Monoclinic TiNb3Co2Si4 from first principles

This crystal was built from Nb2CoSi2 (Immm; itself a constructed crystal) by replacing 25% of the Nb by Ta in an ordered pattern, then replacing Ta by Ti.

How was it computed?
r2SCAN: meta-GGA DFT, gave the structure
HSE06: hybrid DFT, relaxed for itself
PBEsol: plane-wave DFT, relaxed for itself

Computing times, on virtual CPUs of a shared AMD EPYC server
Method | k-points | One run
r2SCAN | 7×7×5 | 1.9 min on 1 CPU
PBEsol | 7×7×5 | 82 s on 1 CPU
r2SCAN (second run) | 7×7×5 | 82 s on 1 CPU
HSE06 | 7×7×5 | 4.6 min on 6 CPUs
One run is the wall time to compute the 10-atom cell from scratch, at fixed geometry with those k-points, plus any analysis of its bands, orbitals and charges, which differs between methods.

The properties listed below are for a state with no moment on Co. HSE06 tends to make a metal's bands too wide and its moments too large, so a GGA is often nearer to measurement. The density of states is a broadened average over interpolated bands, and can be 20% or more from the value at the Fermi level itself.

Where are the atoms?
The crystal is monoclinic (C2). Its primitive cell in extended XYZ format, in Å:
10
Lattice="-1.7924 2.5104 3.8724 1.7924 -2.5104 3.8724 3.5831 5.0195 0" pbc="T T T"
Si 1.784 -1.187 3.879
Si 1.8 3.839 3.867
Si 1.783 1.18 3.867
Si 1.799 6.206 3.879
Co -0.001 2.511 3.875
Co 3.584 2.509 3.875
Ti 0 0 2.301
Nb 1.792 2.51 6.18
Nb 0 0 5.44
Nb 1.792 2.51 1.558

What is known of its stability?
At 0 K, PBEsol finds no imaginary vibration at the zone centre, though the machine-learned potential PET-OMat-S finds it unstable, with imaginary vibration at the zone centre (down to 52i cm⁻¹).

What does the calculation predict?
Formation energy (eV/atom): r2SCAN gives −0.703, HSE06 gives −0.663, PBEsol gives −0.783
Volume per atom (Å³): r2SCAN gives 13.93, HSE06 gives 13.76, PBEsol gives 13.78
Bulk modulus (GPa): r2SCAN gives 211, PBEsol gives 211
Density of states at E_F (states/eV per atom): r2SCAN gives 0.69, HSE06 gives 0.51, PBEsol gives 0.71

It has no band gap in r2SCAN, and the states at the Fermi level are mainly Co d and Nb d. It has none in HSE06 either.